Relaxed crystal structures

Na2ZnSi2O6 (C2/c), relaxed in r2SCAN:
{"group": "C2/c", "cell": {"a": 6.135, "b": 9.523, "c": 9.905, "beta": 92.62}, "sites": [["Na", "8f", 0.0643, 0.3237, 0.1052], ["Zn", "4e", 0, 0.7297, 0.25], ["Si", "8f", 0.1523, 0.0145, 0.1384], ["O", "4a", 0, 0, 0], ["O", "4e", 0, 0.0922, 0.25], ["O", "8f", 0.151, 0.3791, 0.8911], ["O", "8f", 0.2282, 0.1378, 0.6925]]}
